Relaxed structures from a DFT study of an O vacancy near the interface of GeO2 on Ge(001)

They can include metastable forms and reference structures, such as a clean host or a free molecule. Learned potentials proposed many of the starting structures, and made any amorphous part.

A periodic cell (Ge124H6O62, charge +2), relaxed in r2SCAN:
192
Lattice="11.3532 0 0 0 11.3532 0 0.4811 -0.3806 28.5721" pbc="T T T"
O 4.917 4.835 0.06
O 5.908 0.196 0.434
O 3.061 2.843 0.834
O 8.654 8.124 0.827
H 11.08 5.389 0.952
Ge 7.15 1.26 1.137
Ge 2.051 7.417 1.248
Ge 9.804 9.392 1.338
Ge 1.846 1.685 1.444
Ge 3.854 9.179 1.426
Ge 4.235 4.017 1.465
Ge 10.112 4.33 1.474
Ge 7.406 7.052 1.589
Ge 2.979 11.162 2.643
Ge 8.602 11.184 2.58
Ge 5.878 2.702 2.723
Ge 2.931 5.633 2.747
Ge 0.209 8.315 2.688
Ge 0.11 2.784 2.788
Ge 5.728 8.354 2.805
Ge 8.691 5.554 2.989
Ge 4.434 1.23 4.087
Ge 10.031 1.247 4.066
Ge 1.507 9.851 4.129
Ge 7.179 9.859 4.106
Ge 7.21 4.1 4.237
Ge 1.519 4.214 4.182
Ge 4.393 6.916 4.242
Ge 10.173 6.988 4.243
Ge 2.992 2.716 5.511
Ge 8.651 8.445 5.544
Ge 8.667 2.664 5.588
Ge 2.952 8.411 5.576
Ge 5.823 11.242 5.613
Ge 11.438 11.232 5.569
Ge 5.793 5.511 5.664
Ge 0.172 5.575 5.705
Ge 1.544 1.315 6.939
Ge 7.242 1.293 7.031
Ge 4.37 4.096 7.036
Ge 10.07 4.114 7.012
Ge 7.248 6.998 6.968
Ge 4.39 9.813 6.993
Ge 10.04 9.832 7.018
Ge 1.585 7.008 7.062
Ge 2.962 -0.098 8.39
Ge 0.157 2.71 8.435
Ge 8.649 5.575 8.407
Ge 5.826 8.398 8.426
Ge 8.65 -0.112 8.484
Ge 5.819 2.71 8.458
Ge 2.989 5.558 8.478
Ge 11.476 8.414 8.453
Ge 4.371 1.297 9.838
Ge 7.238 4.173 9.83
Ge 10.055 6.975 9.848
Ge 1.57 9.838 9.824
Ge 10.094 1.31 9.873
Ge 1.552 4.134 9.872
Ge 4.429 6.985 9.87
Ge 7.22 9.815 9.876
Ge 5.765 -0.117 11.282
Ge 11.531 -0.121 11.286
Ge 2.993 2.723 11.304
Ge 8.676 2.788 11.259
Ge 5.832 5.553 11.306
Ge 11.471 5.558 11.284
Ge 3 8.438 11.268
Ge 8.651 8.393 11.303
Ge 7.182 1.389 12.587
Ge 1.568 6.998 12.628
Ge 1.603 1.274 12.715
Ge 4.403 4.15 12.736
Ge 7.233 6.971 12.724
Ge 10.117 9.809 12.683
Ge 10.082 4.158 12.753
Ge 4.371 9.846 12.761
Ge 8.626 -0.022 13.915
Ge 11.55 2.692 14.121
Ge 2.942 5.596 14.1
Ge 5.783 8.377 14.142
Ge 11.572 8.377 14.127
Ge 5.822 2.719 14.172
Ge 8.666 5.602 14.193
Ge 2.986 -0.077 14.267
Ge 7.294 9.88 15.317
Ge 10.056 1.254 15.423
Ge 1.604 4.128 15.53
Ge 7.233 4.159 15.582
Ge 4.276 7.028 15.58
Ge 10.171 6.976 15.587
Ge 4.485 1.287 15.703
Ge 1.557 9.81 15.663
Ge 9.148 8.962 16.579
Ge 8.925 2.894 16.841
Ge 10.905 10.753 16.754
Ge 6.031 -0.195 16.922
Ge 11.338 5.281 16.944
Ge 5.603 5.456 16.892
Ge 3.276 3.054 17.025
Ge 2.997 8.476 17.179
O 10.053 4.136 17.35
O 4.452 4.279 17.581
H 6.939 0.668 17.797
O 6.371 6.474 18.129
O 8.383 8.864 18.185
H 0.563 5.574 18.309
O 1.987 7.497 18.323
O 10.949 0.059 18.411
O 8.512 2.194 18.422
Ge 4.725 9.747 18.416
O 2.406 2.544 18.492
O 10.66 7.507 19.325
O 3.962 11.067 19.314
O 6.78 3.995 19.609
Ge 6.349 7.212 19.719
Ge 0.981 7.937 19.683
Ge 9.174 8.405 19.669
O 5.538 8.758 19.65
Ge 8.261 3.083 19.898
O 1.131 9.646 20
Ge 11.096 10.73 20.004
Ge 2.601 2.888 20.201
O 9.665 4.07 20.319
O 3.861 4.073 20.355
O 7.962 7.41 20.41
O 9.677 9.836 20.545
O 1.168 3.72 20.804
Ge 5.504 4.442 20.759
O 5.54 6.182 20.887
Ge 4.037 0.165 20.994
O 11.415 0.72 21.038
O 2.833 1.429 21.13
O 1.534 7.056 21.092
O 8.054 1.976 21.226
O 5.623 0.806 21.342
Ge 10.927 3.771 21.476
O 3.765 10.07 21.932
Ge 6.583 1.99 22.183
O 5.92 3.616 22.24
O 10.973 5.315 22.451
Ge 11.186 1.005 22.749
O 10.518 2.632 22.716
Ge 0.95 6.628 22.659
O 6.127 8.494 22.86
O 8.14 6.267 23.126
Ge 4.722 9.477 23.277
O 10.131 -0.199 23.385
O 10.982 7.537 23.436
O 3.424 2.863 23.584
O 2.302 6.139 23.616
O 1.298 1.031 23.693
Ge 9.779 6.242 23.714
O 7.009 1.68 23.827
Ge 6.73 7.168 23.886
H 4.045 3.44 24.044
O 5.126 10.941 24.124
O 5.244 6.204 24.173
O 3.594 8.556 24.257
Ge 2.08 2.334 24.556
Ge 3.64 6.843 24.588
Ge 6.553 0.312 24.804
O 0.955 3.667 24.751
O 7.909 10.592 24.924
Ge 9.605 10.994 25.064
O 10.081 5.405 25.194
O 7.639 7.763 25.218
O 10.247 9.504 25.732
H 9.923 0.876 25.884
Ge 11.269 4.34 25.969
O 2.67 1.763 26.091
O 3.284 6.398 26.237
O 1.425 10.546 26.316
O 6.096 0.911 26.38
O 0.876 7.786 26.614
O 10.344 3.067 26.737
O 5.832 9.436 26.698
Ge 11.581 9.377 26.833
Ge 7.273 8.256 26.937
Ge 2.37 0.406 27.128
O 0.884 5.124 27.201
Ge 1.91 6.567 27.347
O 6.266 6.718 27.267
Ge 5.567 10.982 27.454
O 8.027 4.363 27.589
O 3.855 -0.217 27.805
Ge 9.264 3.237 28.137
Ge 6.832 5.457 28.32
O 8.525 1.637 28.378
O 1.453 0.894 28.537
O 11.071 9.686 28.48
H 4.789 8.919 28.555

A periodic cell (Ge124H6O62, charge +1, net moment 1 μB), relaxed in r2SCAN:
192
Lattice="11.3532 0 0 0 11.3532 0 0.4811 -0.3806 28.5721" pbc="T T T"
H 4.351 9.269 0.027
O 4.864 5.124 0.148
O 5.814 0.423 0.496
O 8.65 8.231 0.735
O 3.177 2.86 0.774
H 11.143 5.371 0.961
Ge 7.209 1.249 1.245
Ge 2.043 7.414 1.286
Ge 9.805 9.47 1.338
Ge 2.01 1.656 1.393
Ge 4.276 4.084 1.465
Ge 10.181 4.325 1.514
Ge 3.873 9.159 1.462
Ge 7.484 7.126 1.57
Ge 0.193 2.725 2.73
Ge 5.936 2.772 2.718
Ge 0.218 8.373 2.674
Ge 8.594 11.149 2.671
Ge 3.069 11.175 2.682
Ge 2.931 5.62 2.771
Ge 5.757 8.337 2.817
Ge 8.743 5.597 2.979
Ge 10.077 1.243 4.066
Ge 4.511 1.265 4.106
Ge 1.54 9.875 4.135
Ge 7.262 4.145 4.248
Ge 1.54 4.172 4.188
Ge 7.184 9.823 4.172
Ge 4.414 6.899 4.253
Ge 10.214 7.023 4.251
Ge 3.03 2.709 5.519
Ge 8.709 2.68 5.573
Ge 2.977 8.415 5.569
Ge 8.678 8.429 5.575
Ge 0.116 11.239 5.581
Ge 5.852 11.251 5.639
Ge 5.822 5.516 5.681
Ge 0.193 5.563 5.685
Ge 1.572 1.318 6.953
Ge 7.288 1.3 7.035
Ge 4.399 4.09 7.048
Ge 10.094 4.121 7.021
Ge 7.269 6.996 6.999
Ge 4.402 9.819 7.005
Ge 10.068 9.832 7.032
Ge 1.61 6.993 7.053
Ge 2.973 -0.105 8.399
Ge 0.178 2.715 8.436
Ge 8.666 5.563 8.418
Ge 0.145 8.397 8.447
Ge 5.838 8.402 8.434
Ge 8.676 -0.112 8.489
Ge 5.846 2.698 8.459
Ge 3.009 5.55 8.476
Ge 4.388 1.287 9.843
Ge 7.254 4.163 9.839
Ge 1.582 9.824 9.83
Ge 10.119 1.309 9.878
Ge 1.572 4.128 9.884
Ge 4.441 6.98 9.874
Ge 10.07 6.968 9.855
Ge 7.233 9.819 9.885
Ge 5.768 -0.127 11.291
Ge 11.54 -0.138 11.285
Ge 3.007 2.705 11.31
Ge 8.69 2.776 11.258
Ge 5.84 5.542 11.303
Ge 11.488 5.555 11.287
Ge 3.009 8.426 11.27
Ge 8.655 8.383 11.302
Ge 7.188 1.384 12.585
Ge 1.576 6.998 12.643
Ge 1.617 1.24 12.724
Ge 4.41 4.143 12.738
Ge 10.091 4.152 12.745
Ge 7.224 6.967 12.729
Ge 10.119 9.797 12.685
Ge 4.371 9.826 12.775
Ge 8.613 -0.047 13.903
Ge 11.557 2.675 14.096
Ge 2.955 5.592 14.101
Ge 11.569 8.373 14.139
Ge 5.829 2.713 14.168
Ge 8.668 5.597 14.175
Ge 5.768 8.357 14.166
Ge 2.977 -0.131 14.298
Ge 7.292 9.858 15.328
Ge 10.052 1.237 15.379
Ge 1.606 4.114 15.5
Ge 7.237 4.17 15.572
Ge 4.25 7.015 15.634
Ge 10.161 6.964 15.581
Ge 4.495 1.258 15.681
Ge 1.535 9.757 15.741
Ge 9.144 8.948 16.597
Ge 8.924 2.875 16.785
Ge 10.876 10.766 16.754
Ge 11.335 5.258 16.913
Ge 5.62 5.458 16.915
Ge 5.999 11.113 16.927
Ge 3.295 3.034 16.958
O 10.076 4.088 17.313
Ge 2.915 8.372 17.318
O 4.478 4.239 17.529
H 6.886 0.603 17.84
O 6.33 6.45 18.209
O 8.372 8.832 18.198
O 8.446 2.153 18.329
H 0.569 5.591 18.264
O 10.827 0.15 18.378
O 2.45 2.519 18.428
Ge 4.662 9.713 18.415
O 2.064 7.373 18.591
O 3.91 11.088 19.246
O 10.631 7.468 19.323
O 6.748 3.924 19.562
Ge 9.172 8.397 19.69
O 5.471 8.746 19.67
O 1.101 9.669 19.671
Ge 8.247 3.023 19.828
Ge 6.326 7.224 19.789
Ge 0.917 7.937 19.813
Ge 11.101 10.755 19.93
Ge 2.592 2.996 20.109
O 9.65 3.985 20.196
O 3.845 4.198 20.269
O 7.931 7.476 20.477
O 9.72 9.838 20.529
O 1.122 3.785 20.595
Ge 5.504 4.398 20.726
Ge 3.951 0.227 20.913
O 11.592 0.663 20.992
O 5.642 6.123 20.981
O 2.906 1.602 21.103
O 8.026 1.879 21.123
O 5.599 0.644 21.323
Ge 10.923 3.851 21.39
O 1.155 7.494 21.486
O 3.439 10.236 21.89
Ge 6.566 1.878 22.086
O 5.86 3.481 22.17
O 10.808 5.331 22.273
O 5.594 8.388 22.53
O 10.595 2.622 22.584
Ge 11.305 1.032 22.676
Ge 11.663 6.722 22.835
Ge 4.37 9.493 23.162
O 10.278 -0.214 23.301
O 3.329 3.07 23.634
O 7.631 6.399 23.633
O 10.327 7.599 23.61
O 1.376 1.065 23.68
O 7.012 1.484 23.709
Ge 6.032 7.137 23.71
O 4.566 6.131 23.921
H 3.855 3.767 24.045
O 1.585 6.32 23.971
O 3.181 8.651 24.127
O 5.023 10.816 24.106
O 7.946 10.292 24.503
Ge 6.582 0.044 24.584
Ge 2.074 2.368 24.612
Ge 3.119 6.958 24.554
Ge 9.077 6.875 24.67
O 0.844 3.591 24.87
Ge 9.538 10.986 24.883
O 6.014 8.186 25.131
O 9.9 5.435 25.324
H 9.507 0.936 25.654
O 10.237 9.658 25.792
O 2.821 1.631 26.021
Ge 11.145 4.393 26
O 6.495 0.571 26.25
O 3.086 6.707 26.292
Ge 7.324 7.968 26.282
O 1.568 10.377 26.313
O 10.3 3.055 26.775
Ge 11.543 9.502 26.931
Ge 2.686 0.189 26.987
O 6.757 6.447 26.996
O 0.508 7.792 26.956
O 0.828 5.132 27.219
O 4.202 10.709 27.315
Ge 1.744 6.63 27.438
O 6.961 9.313 27.399
Ge 5.965 10.788 27.458
O 7.864 3.985 27.889
Ge 9.338 3.105 28.246
Ge 6.959 5.407 28.378
O 1.856 0.612 28.471
O 8.767 1.45 28.533
O 10.965 9.96 28.524

A periodic cell (Ge124H6O62, charge +2), relaxed in HSE06:
192
Lattice="11.3532 0 0 0 11.3532 0 0.4811 -0.3806 28.5721" pbc="T T T"
O 1.084 1.112 0.002
O 4.971 4.726 0.109
H 4.232 9.391 0.065
O 5.737 0.528 0.56
O 8.461 8.247 0.724
O 3.095 2.769 0.834
H 11.101 5.433 0.967
Ge 7.154 1.38 1.283
Ge 2.026 7.421 1.288
Ge 9.729 9.399 1.311
Ge 1.863 1.656 1.493
Ge 4.203 3.969 1.531
Ge 10.144 4.372 1.515
Ge 3.805 9.201 1.508
Ge 7.407 7.133 1.699
Ge 8.577 11.187 2.593
Ge 0.141 8.334 2.667
Ge 2.962 11.179 2.732
Ge 0.115 2.778 2.796
Ge 5.855 2.757 2.841
Ge 2.91 5.618 2.752
Ge 5.68 8.38 2.868
Ge 8.707 5.588 3.027
Ge 10.016 1.255 4.081
Ge 4.428 1.237 4.172
Ge 1.509 4.21 4.218
Ge 1.459 9.848 4.152
Ge 7.164 9.876 4.154
Ge 7.208 4.158 4.304
Ge 4.357 6.904 4.274
Ge 10.18 7.016 4.297
Ge 2.98 2.725 5.54
Ge 8.66 2.683 5.593
Ge 2.918 8.413 5.577
Ge 8.641 8.463 5.562
Ge 11.413 11.246 5.584
Ge 5.777 5.544 5.706
Ge 0.166 5.575 5.721
Ge 5.818 11.249 5.657
Ge 1.528 1.323 6.96
Ge 10.059 4.12 7.036
Ge 7.239 7.025 7.001
Ge 4.367 9.81 7.009
Ge 10.027 9.846 7.047
Ge 7.243 1.311 7.056
Ge 4.358 4.106 7.065
Ge 1.574 7.011 7.085
Ge 2.949 -0.093 8.385
Ge 0.144 2.72 8.437
Ge 8.637 5.583 8.404
Ge 5.809 8.413 8.434
Ge 11.466 8.419 8.449
Ge 8.641 -0.095 8.489
Ge 5.814 2.72 8.46
Ge 2.979 5.57 8.483
Ge 4.364 1.301 9.836
Ge 7.231 4.184 9.836
Ge 1.56 9.843 9.829
Ge 10.089 1.32 9.885
Ge 1.544 4.142 9.876
Ge 4.423 6.99 9.88
Ge 10.046 6.981 9.851
Ge 7.208 9.831 9.882
Ge 8.673 2.8 11.244
Ge 2.994 8.445 11.25
Ge 5.756 -0.108 11.267
Ge 11.524 -0.116 11.271
Ge 2.99 2.733 11.279
Ge 5.823 5.556 11.295
Ge 11.463 5.563 11.267
Ge 8.641 8.402 11.279
Ge 7.175 1.403 12.57
Ge 1.563 7.003 12.613
Ge 1.601 1.286 12.692
Ge 4.392 4.154 12.727
Ge 10.077 4.167 12.743
Ge 7.229 6.978 12.706
Ge 4.366 9.85 12.748
Ge 10.101 9.819 12.669
Ge 8.618 -0.009 13.882
Ge 5.815 2.723 14.141
Ge 11.553 2.698 14.081
Ge 2.936 5.604 14.072
Ge 5.786 8.386 14.108
Ge 11.558 8.383 14.088
Ge 2.983 -0.07 14.225
Ge 8.659 5.613 14.159
Ge 7.295 9.89 15.292
Ge 10.059 1.261 15.385
Ge 1.598 4.131 15.504
Ge 7.229 4.164 15.55
Ge 4.292 7.027 15.552
Ge 10.167 6.981 15.555
Ge 1.547 9.819 15.613
Ge 4.479 1.284 15.67
Ge 9.156 8.973 16.534
Ge 10.912 10.761 16.707
Ge 8.93 2.904 16.776
Ge 6.018 -0.198 16.898
Ge 11.321 5.279 16.898
Ge 5.603 5.447 16.86
Ge 3.284 3.052 16.96
Ge 2.986 8.476 17.101
O 10.038 4.141 17.334
O 4.457 4.264 17.537
H 6.91 0.656 17.799
O 8.39 8.86 18.147
O 6.379 6.391 18.162
O 1.976 7.486 18.245
H 0.547 5.579 18.266
O 11.009 0.046 18.38
O 8.515 2.171 18.353
Ge 4.7 9.725 18.367
O 2.458 2.526 18.461
O 10.642 7.496 19.323
O 3.952 11.019 19.329
O 6.763 3.92 19.58
Ge 0.975 7.904 19.594
Ge 9.174 8.43 19.625
O 5.472 8.699 19.609
Ge 6.358 7.205 19.694
Ge 8.254 3.028 19.825
O 1.14 9.589 19.98
Ge 11.143 10.71 19.955
Ge 2.64 2.915 20.139
O 9.64 4.012 20.308
O 3.853 4.144 20.341
O 7.954 7.474 20.401
O 9.704 9.854 20.492
Ge 5.515 4.423 20.717
O 1.175 3.685 20.761
O 5.666 6.148 20.935
Ge 4.046 0.155 20.976
O 11.54 0.653 21.025
O 1.529 7.001 21.001
O 2.965 1.513 21.128
O 8.044 1.915 21.151
Ge 10.933 3.695 21.404
O 5.649 0.648 21.456
O 3.717 10.12 22.001
Ge 6.598 1.939 22.12
O 5.908 3.54 22.173
O 10.969 5.25 22.396
Ge 0.937 6.586 22.546
Ge 11.297 0.965 22.718
O 10.56 2.559 22.651
O 6.098 8.459 22.754
O 8.151 6.263 23.14
O 10.976 7.476 23.344
Ge 4.717 9.459 23.251
O 10.288 -0.253 23.39
O 2.27 6.119 23.537
Ge 9.825 6.156 23.633
O 1.405 1.068 23.655
Ge 6.651 7.07 23.661
O 6.991 1.657 23.782
O 3.48 2.985 23.751
O 5.224 6.131 24.11
H 4.189 3.283 24.327
O 3.687 8.478 24.273
O 5.211 10.745 24.306
Ge 3.593 6.757 24.517
Ge 2.104 2.353 24.598
Ge 6.632 0.28 24.757
O 0.914 3.623 24.761
O 7.979 10.559 24.793
Ge 9.671 10.938 25.025
O 10.07 5.377 25.142
O 7.348 7.746 25.159
O 10.239 9.438 25.726
H 9.932 0.814 25.874
Ge 11.25 4.328 25.97
O 2.643 1.76 26.139
O 3.292 6.373 26.185
O 6.246 0.917 26.34
O 1.372 10.557 26.29
O 0.949 7.8 26.609
O 10.308 3.087 26.748
Ge 6.662 8.035 26.671
Ge 11.579 9.351 26.832
Ge 2.393 0.345 27.105
O 6.429 9.614 27.144
O 0.873 5.144 27.159
Ge 1.937 6.554 27.357
Ge 5.641 -0.164 27.546
O 6.161 6.683 27.512
O 3.934 10.941 27.476
O 8.07 4.442 27.64
Ge 9.292 3.273 28.191
O 11.002 9.664 28.438
O 8.495 1.721 28.474
Ge 6.876 5.347 28.553

A periodic cell (Ge124H6O62, charge +1, net moment 1 μB), relaxed in HSE06:
192
Lattice="11.3532 0 0 0 11.3532 0 0.4811 -0.3806 28.5721" pbc="T T T"
H 4.266 9.322 0.045
O 4.924 4.838 0.1
O 5.972 0.196 0.441
O 3.069 2.824 0.848
O 8.525 8.231 0.79
H 11.092 5.41 0.967
Ge 7.17 1.282 1.21
Ge 2.039 7.418 1.295
Ge 9.76 9.409 1.355
Ge 1.846 1.692 1.482
Ge 4.219 4.01 1.501
Ge 10.129 4.357 1.516
Ge 3.822 9.194 1.489
Ge 7.396 7.102 1.656
Ge 8.597 11.19 2.619
Ge 5.858 2.711 2.748
Ge 0.167 8.325 2.681
Ge 2.952 11.178 2.687
Ge 0.112 2.789 2.813
Ge 2.925 5.623 2.764
Ge 5.697 8.369 2.853
Ge 8.689 5.582 3.013
Ge 4.423 1.235 4.129
Ge 10.028 1.255 4.097
Ge 1.477 9.848 4.148
Ge 7.167 9.868 4.149
Ge 1.514 4.219 4.221
Ge 7.203 4.111 4.255
Ge 4.373 6.91 4.274
Ge 10.171 7.005 4.284
Ge 2.986 2.72 5.523
Ge 8.656 2.676 5.589
Ge 2.931 8.414 5.577
Ge 8.643 8.455 5.556
Ge 11.427 11.236 5.585
Ge 5.813 11.252 5.633
Ge 5.786 5.513 5.675
Ge 0.162 5.578 5.718
Ge 1.539 1.318 6.954
Ge 7.238 1.303 7.047
Ge 10.058 4.116 7.029
Ge 7.241 7.003 6.981
Ge 4.375 9.813 7.004
Ge 10.031 9.837 7.041
Ge 4.363 4.097 7.054
Ge 1.576 7.011 7.079
Ge 2.955 -0.097 8.384
Ge 0.147 2.714 8.427
Ge 8.639 5.577 8.401
Ge 5.816 8.401 8.417
Ge 11.469 8.415 8.448
Ge 8.641 -0.103 8.48
Ge 5.814 2.712 8.455
Ge 2.982 5.563 8.471
Ge 4.367 1.296 9.838
Ge 7.233 4.176 9.831
Ge 10.048 6.974 9.85
Ge 1.564 9.838 9.825
Ge 10.091 1.313 9.875
Ge 1.547 4.135 9.869
Ge 4.426 6.984 9.869
Ge 7.212 9.817 9.874
Ge 8.675 2.791 11.239
Ge 2.998 8.438 11.245
Ge 5.76 -0.119 11.263
Ge 11.526 -0.121 11.265
Ge 2.99 2.726 11.281
Ge 5.825 5.551 11.287
Ge 11.464 5.555 11.263
Ge 8.644 8.396 11.281
Ge 7.179 1.391 12.568
Ge 1.565 6.996 12.607
Ge 1.599 1.277 12.695
Ge 4.396 4.151 12.724
Ge 10.079 4.156 12.74
Ge 7.227 6.97 12.706
Ge 4.367 9.842 12.747
Ge 10.107 9.816 12.668
Ge 8.624 -0.016 13.886
Ge 5.817 2.716 14.136
Ge 11.548 2.687 14.086
Ge 2.935 5.598 14.068
Ge 5.783 8.376 14.111
Ge 11.566 8.38 14.085
Ge 2.983 -0.079 14.229
Ge 8.659 5.601 14.155
Ge 7.3 9.878 15.289
Ge 10.056 1.255 15.402
Ge 1.602 4.12 15.5
Ge 10.172 6.972 15.542
Ge 7.232 4.152 15.552
Ge 4.282 7.019 15.555
Ge 1.552 9.806 15.625
Ge 4.48 1.282 15.668
Ge 9.16 8.957 16.532
Ge 10.91 10.747 16.714
Ge 8.93 2.901 16.802
Ge 5.601 5.438 16.85
Ge 6.028 -0.197 16.885
Ge 11.329 5.277 16.889
Ge 3.282 3.045 16.97
Ge 2.992 8.471 17.127
O 10.044 4.146 17.33
O 4.457 4.259 17.539
H 6.923 0.659 17.782
O 6.387 6.409 18.119
O 8.408 8.834 18.145
H 0.568 5.602 18.244
O 2 7.505 18.303
O 10.986 0.02 18.388
O 8.52 2.192 18.387
Ge 4.72 9.733 18.362
O 2.439 2.526 18.458
O 10.666 7.487 19.339
O 3.977 11.035 19.305
O 6.778 3.952 19.603
Ge 9.178 8.391 19.63
O 5.52 8.716 19.584
Ge 6.354 7.191 19.672
Ge 0.989 7.913 19.652
Ge 8.265 3.056 19.862
O 1.123 9.606 20.021
Ge 11.107 10.702 19.976
Ge 2.619 2.88 20.151
O 9.656 4.043 20.319
O 3.864 4.071 20.346
O 7.956 7.418 20.378
O 9.677 9.824 20.5
Ge 5.508 4.427 20.732
O 1.17 3.682 20.759
O 5.577 6.16 20.866
Ge 4.055 0.154 20.964
O 11.445 0.668 21.034
O 2.886 1.443 21.102
O 1.538 7.023 21.061
O 8.055 1.959 21.197
O 5.637 0.762 21.371
Ge 10.94 3.739 21.435
O 3.784 10.08 21.935
Ge 6.596 1.974 22.156
O 5.92 3.588 22.207
O 10.994 5.278 22.43
Ge 0.97 6.6 22.62
Ge 11.218 0.979 22.73
O 10.552 2.601 22.675
O 6.14 8.475 22.842
O 8.166 6.266 23.146
Ge 4.739 9.467 23.256
O 10.163 -0.203 23.397
O 11.004 7.491 23.408
O 3.43 2.873 23.642
O 2.318 6.135 23.589
O 1.32 1.024 23.682
Ge 9.822 6.19 23.682
O 7.008 1.665 23.805
Ge 6.731 7.14 23.834
H 4.079 3.375 24.141
O 5.257 6.201 24.181
O 3.629 8.534 24.231
O 5.175 10.88 24.158
Ge 2.082 2.31 24.579
Ge 3.638 6.828 24.576
Ge 6.581 0.31 24.798
O 0.938 3.616 24.782
O 7.944 10.611 24.948
Ge 9.643 10.997 25.072
O 10.103 5.379 25.171
O 7.583 7.761 25.203
O 10.269 9.513 25.751
H 9.96 0.885 25.884
Ge 11.273 4.324 25.992
O 2.667 1.726 26.102
O 3.271 6.434 26.225
O 6.121 0.901 26.371
O 1.453 10.512 26.368
O 0.853 7.78 26.697
O 10.328 3.084 26.768
O 5.9 9.456 26.763
Ge 7.141 8.177 26.862
Ge 11.581 9.378 26.881
Ge 2.389 0.386 27.162
O 0.905 5.123 27.185
O 6.286 6.695 27.335
Ge 1.922 6.567 27.384
Ge 5.608 -0.328 27.499
O 8.044 4.386 27.653
O 3.894 -0.239 27.78
Ge 9.279 3.251 28.193
O 8.532 1.669 28.444
Ge 6.852 5.432 28.431
O 10.996 9.719 28.483
O 1.484 0.867 28.564
